Relaxed structures: GaAs/In0.625Al0.125Ga0.25As0.5P0.5 on GaAs(001)

Each layer is strained to the substrate's lattice, and an alloy is one quasirandom cell.

Bulk In0.625Al0.125Ga0.25As0.5P0.5, strained in its (001) plane (2 Al, 8 As, 4 Ga, 10 In and 8 P atoms), relaxed in r2SCAN+rVV10:
32
Lattice="7.9917 0 0 0 7.9917 0 0 0 11.97" pbc="T T T"
Ga 4.065 0.003 0.75
In 7.953 3.948 0.749
In 4.026 3.996 0.695
In 7.93 0.04 0.803
P 2.118 0.011 2.078
P 2.018 3.974 2.187
P 5.879 0.01 2.302
As 5.954 3.979 2.423
In 2.038 6.023 3.636
Ga 5.908 1.906 3.745
In 2.086 1.957 3.687
Ga 5.944 6.077 3.7
As 7.903 1.969 5.118
As 7.902 6.024 5.115
P 4.091 1.879 5.24
As 4.078 6.103 5.246
Al 4.021 0.047 6.732
In 4.067 3.946 6.686
In 7.894 3.999 6.732
In 7.972 0 6.781
P 2.117 0.025 8.105
As 2.008 3.985 8.223
As 5.882 0.026 8.334
As 5.949 3.986 8.47
In 2.091 6.083 9.721
In 2.04 1.919 9.775
Al 5.967 1.96 9.836
Ga 5.918 6.044 9.785
P 7.905 1.966 11.159
As 7.914 6.02 11.157
P 4.099 1.882 11.274
P 4.097 6.111 11.274

A superlattice of the two layers (2 Al, 36 As, 31 Ga, 15 In and 12 P atoms), relaxed in r2SCAN:
96
Lattice="7.9917 0 0 0 7.9917 0 0 0 34.9084" pbc="T T T"
Ga 4.018 0.043 0.697
Ga 7.976 0.003 0.721
Ga 4.032 3.953 0.68
Ga 7.962 3.993 0.667
As 2.006 0.007 2.094
As 5.991 0.006 2.139
As 1.998 3.986 2.06
As 5.999 3.988 2.126
Ga 1.996 2.004 3.508
Ga 5.998 1.999 3.543
Ga 2.006 5.986 3.491
Ga 5.99 5.991 3.528
As 0.01 2 4.937
As 3.989 2.001 4.934
As 0.011 5.991 4.919
As 3.989 5.99 4.931
Ga 3.992 -0.001 6.345
Ga 0.005 3.999 6.342
Ga 3.993 3.996 6.346
Ga 0.006 7.988 6.341
As 1.997 3.997 7.757
As 5.996 3.997 7.752
As 1.996 7.99 7.762
As 5.997 7.99 7.755
Ga 1.995 2 9.17
Ga 5.997 2.001 9.169
Ga 1.996 5.99 9.171
Ga 5.997 5.99 9.17
As 0.002 2.008 10.589
As 3.994 2 10.577
As 0.002 5.982 10.589
As 3.994 5.99 10.575
Ga 0.005 3.995 12.029
Ga 3.991 3.996 11.992
Ga 0.002 7.99 11.982
Ga 3.994 7.989 11.981
As 2.02 3.995 13.443
As 5.972 3.995 13.417
As 1.997 7.988 13.393
As 5.994 7.987 13.38
Ga 2.016 1.97 14.835
Ga 5.977 1.978 14.805
Ga 2.011 6.016 14.842
Ga 5.983 6.007 14.814
As 7.976 1.996 16.18
As 7.977 5.989 16.202
As 4.015 1.896 16.256
As 4.014 6.093 16.259
Ga 4.03 0 17.805
In 7.952 0.008 17.827
In 4 3.994 17.769
In 7.968 3.98 17.837
P 2.105 0.006 19.158
P 5.883 0.006 19.32
P 2.018 3.979 19.286
As 5.947 3.984 19.475
In 2.039 6.025 20.724
Ga 5.939 6.085 20.749
Ga 5.911 1.899 20.784
In 2.072 1.954 20.764
As 7.89 1.967 22.185
As 7.89 6.029 22.18
P 4.097 1.873 22.29
As 4.087 6.108 22.314
In 4.069 3.941 23.739
Al 4.022 0.052 23.791
In 7.881 4.002 23.795
In 7.969 0 23.85
P 2.12 0.028 25.166
As 2.007 3.985 25.277
As 5.876 0.028 25.395
As 5.94 3.984 25.536
In 2.044 1.922 26.836
Ga 5.915 6.048 26.844
In 2.097 6.083 26.78
Al 5.963 1.956 26.898
P 7.903 1.952 28.21
As 7.913 6.033 28.208
P 4.103 1.882 28.343
P 4.101 6.116 28.341
In 7.95 3.948 29.742
In 4.034 3.999 29.73
Ga 4.07 0.005 29.796
In 7.924 0.042 29.844
P 2.116 0.016 31.114
P 2.001 3.976 31.184
P 5.883 0.016 31.369
As 5.983 3.982 31.44
In 2.017 6.011 32.644
In 2.072 1.977 32.7
Ga 5.969 6.057 32.743
Ga 5.925 1.937 32.794
As 7.924 1.968 34.194
As 4.062 6 34.237
As 7.922 6.024 34.195
P 4.073 1.989 34.252
